Relaxed structures: Bi(0001) on HfO2(001) (tetragonal zirconia structure)

The metal film is strained to fit the substrate, and the learned potential PET-MAD placed it. DFT then relaxed the substrate's upper half and the film's two nearest planes, with the rest of the film rigid.

The substrate's slab alone (36 Hf and 72 O atoms), relaxed in r2SCAN+rVV10:
108
Lattice="3.5686 7.1372 0 -14.2744 3.5686 0 0 0 33.8686" pbc="T T F"
O -12.55 3.571 5.5
O -8.982 3.571 5.5
O -5.413 3.571 5.5
O -1.844 3.571 5.5
O 1.724 3.571 5.5
O -8.982 7.14 5.5
O -5.413 7.14 5.5
O -1.844 7.14 5.5
O 1.724 7.14 5.5
Hf -10.768 3.571 6.439
Hf -7.2 3.571 6.439
Hf -3.631 3.571 6.439
Hf -0.062 3.571 6.439
Hf -10.768 7.139 6.439
Hf -7.2 7.139 6.439
Hf -3.631 7.139 6.439
Hf -0.063 7.139 6.439
Hf 3.506 7.139 6.439
O -3.628 1.786 7.374
O -0.059 1.786 7.374
O -10.765 5.355 7.374
O -7.197 5.355 7.374
O -3.628 5.355 7.374
O -0.059 5.355 7.374
O -10.765 8.924 7.374
O -7.196 8.924 7.374
O -3.628 8.924 7.374
O -12.534 3.57 8.092
O -8.965 3.57 8.092
O -5.397 3.57 8.092
O -1.828 3.57 8.092
O 1.741 3.57 8.092
O -8.965 7.139 8.092
O -5.397 7.139 8.092
O -1.828 7.139 8.092
O 1.741 7.139 8.092
Hf -5.349 1.786 9.068
Hf -1.78 1.786 9.068
Hf -12.486 5.355 9.068
Hf -8.918 5.355 9.068
Hf -5.349 5.355 9.068
Hf -1.78 5.355 9.068
Hf 1.788 5.355 9.068
Hf -8.918 8.923 9.068
Hf -5.349 8.923 9.068
O -7.137 1.784 10.091
O -3.569 1.784 10.091
O 0 1.784 10.091
O -10.706 5.353 10.091
O -7.137 5.353 10.091
O -3.569 5.353 10.091
O 0 5.353 10.091
O -10.706 8.921 10.091
O -7.137 8.921 10.091
O -12.497 3.568 10.719
O -8.928 3.568 10.719
O -5.36 3.568 10.719
O -1.791 3.568 10.719
O 1.778 3.568 10.719
O -8.928 7.137 10.718
O -5.36 7.137 10.719
O -1.791 7.136 10.718
O 1.777 7.137 10.719
Hf -14.263 3.568 11.699
Hf -10.695 3.568 11.7
Hf -7.126 3.568 11.7
Hf -3.557 3.569 11.7
Hf 0.011 3.568 11.7
Hf -10.694 7.137 11.699
Hf -7.127 7.137 11.701
Hf -3.557 7.137 11.699
Hf 0.01 7.137 11.7
O -3.718 1.785 12.656
O -0.149 1.784 12.656
O -10.856 5.353 12.656
O -7.286 5.352 12.657
O -3.719 5.353 12.656
O -0.148 5.353 12.657
O -10.855 8.921 12.656
O -7.287 8.922 12.657
O -3.718 8.921 12.656
O -12.755 3.569 13.445
O -9.188 3.568 13.447
O -5.619 3.569 13.446
O -2.05 3.568 13.445
O 1.518 3.569 13.445
O -9.186 7.137 13.443
O -5.62 7.137 13.445
O -2.048 7.137 13.443
O 1.518 7.137 13.446
Hf -5.73 1.784 14.361
Hf -2.162 1.784 14.362
Hf -12.867 5.353 14.362
Hf -9.299 5.353 14.361
Hf -5.731 5.353 14.363
Hf -2.161 5.353 14.361
Hf 1.406 5.353 14.363
Hf -9.299 8.921 14.361
Hf -5.731 8.921 14.362
O -3.921 1.784 15.29
O -0.352 1.785 15.29
O -11.057 5.355 15.29
O -7.49 5.355 15.29
O -3.919 5.354 15.289
O -0.353 5.353 15.29
O -11.056 8.919 15.289
O -7.49 8.92 15.29
O -3.92 8.919 15.289

The substrate's slab alone (36 Hf and 72 O atoms), relaxed in r2SCAN+rVV10:
108
Lattice="3.5686 7.1372 0 -14.2744 3.5686 0 0 0 33.8686" pbc="T T F"
O -12.55 3.571 5.5
O -8.982 3.571 5.5
O -5.413 3.571 5.5
O -1.844 3.571 5.5
O 1.724 3.571 5.5
O -8.982 7.14 5.5
O -5.413 7.14 5.5
O -1.844 7.14 5.5
O 1.724 7.14 5.5
Hf -10.768 3.571 6.439
Hf -7.2 3.571 6.439
Hf -3.631 3.571 6.439
Hf -0.062 3.571 6.439
Hf -10.768 7.139 6.439
Hf -7.2 7.139 6.439
Hf -3.631 7.139 6.439
Hf -0.063 7.139 6.439
Hf 3.506 7.139 6.439
O -3.628 1.786 7.374
O -0.059 1.786 7.374
O -10.765 5.355 7.374
O -7.197 5.355 7.374
O -3.628 5.355 7.374
O -0.059 5.355 7.374
O -10.765 8.924 7.374
O -7.196 8.924 7.374
O -3.628 8.924 7.374
O -12.534 3.57 8.092
O -8.965 3.57 8.092
O -5.397 3.57 8.092
O -1.828 3.57 8.092
O 1.741 3.57 8.092
O -8.965 7.139 8.092
O -5.397 7.139 8.092
O -1.828 7.139 8.092
O 1.741 7.139 8.092
Hf -5.349 1.786 9.068
Hf -1.78 1.786 9.068
Hf -12.486 5.355 9.068
Hf -8.918 5.355 9.068
Hf -5.349 5.355 9.068
Hf -1.78 5.355 9.068
Hf 1.788 5.355 9.068
Hf -8.918 8.923 9.068
Hf -5.349 8.923 9.068
O -7.137 1.784 10.091
O -3.569 1.784 10.091
O 0 1.784 10.091
O -10.706 5.353 10.091
O -7.137 5.353 10.091
O -3.569 5.353 10.091
O 0 5.353 10.091
O -10.706 8.921 10.091
O -7.137 8.921 10.091
O -12.491 3.568 10.707
O -8.922 3.568 10.707
O -5.353 3.568 10.707
O -1.785 3.568 10.707
O 1.784 3.568 10.707
O -8.922 7.136 10.707
O -5.353 7.136 10.707
O -1.785 7.136 10.707
O 1.784 7.136 10.707
Hf -10.703 3.564 11.695
Hf -7.135 3.564 11.695
Hf -3.566 3.564 11.695
Hf 0.002 3.564 11.695
Hf -10.703 7.133 11.695
Hf -7.135 7.133 11.695
Hf -3.566 7.132 11.695
Hf 0.002 7.132 11.695
Hf -10.703 10.701 11.695
O -3.594 1.78 12.658
O -0.025 1.78 12.658
O -10.731 5.348 12.658
O -7.162 5.348 12.658
O -3.594 5.348 12.658
O -0.025 5.348 12.658
O -10.731 8.917 12.658
O -7.162 8.917 12.658
O -3.594 8.917 12.658
O -12.53 3.564 13.403
O -8.962 3.564 13.403
O -5.393 3.564 13.403
O -1.824 3.564 13.403
O 1.744 3.564 13.403
O -8.962 7.132 13.403
O -5.393 7.132 13.403
O -1.825 7.132 13.403
O 1.744 7.132 13.403
Hf -5.404 1.779 14.329
Hf -1.835 1.779 14.329
Hf -12.541 5.348 14.329
Hf -8.973 5.348 14.329
Hf -5.404 5.348 14.329
Hf -1.835 5.348 14.329
Hf 1.733 5.348 14.329
Hf -8.973 8.916 14.329
Hf -5.404 8.916 14.329
O -3.616 1.779 15.264
O -0.048 1.779 15.264
O -10.754 5.348 15.264
O -7.185 5.348 15.264
O -3.616 5.348 15.264
O -0.048 5.348 15.264
O -10.754 8.916 15.264
O -7.185 8.916 15.264
O -3.616 8.916 15.264

The strained film alone (42 Bi atoms), relaxed in r2SCAN+rVV10:
42
Lattice="3.5686 7.1372 0 -14.2744 3.5686 0 0 0 33.8686" pbc="T T F"
Bi -3.16 2.808 16.995
Bi -13.866 4.338 16.995
Bi -6.729 4.847 16.995
Bi 0.409 5.357 16.995
Bi -10.297 6.887 16.995
Bi -3.16 7.396 16.995
Bi -6.729 9.436 16.995
Bi -7.826 2.519 18.675
Bi -0.689 3.029 18.675
Bi -11.395 4.558 18.675
Bi -4.258 5.068 18.675
Bi -7.826 7.107 18.675
Bi -0.689 7.617 18.675
Bi -11.395 9.147 18.675
Bi -1.578 0.921 21.351
Bi -5.147 2.96 21.351
Bi -8.715 4.999 21.351
Bi -1.578 5.509 21.351
Bi -12.284 7.038 21.351
Bi -5.147 7.548 21.351
Bi -8.715 9.587 21.351
Bi -9.905 2.62 22.964
Bi -2.768 3.13 22.964
Bi -13.473 4.659 22.964
Bi -6.336 5.169 22.964
Bi 0.801 5.679 22.964
Bi -9.905 7.208 22.964
Bi -2.768 7.718 22.964
Bi -7.526 2.79 25.362
Bi -0.389 3.3 25.362
Bi -11.094 4.829 25.362
Bi -3.957 5.339 25.362
Bi -7.526 7.378 25.362
Bi -0.389 7.888 25.362
Bi -11.094 9.417 25.362
Bi -1.578 0.921 26.975
Bi -5.147 2.96 26.975
Bi -8.715 4.999 26.975
Bi -1.578 5.509 26.975
Bi -12.284 7.038 26.975
Bi -5.147 7.548 26.975
Bi -8.715 9.587 26.975
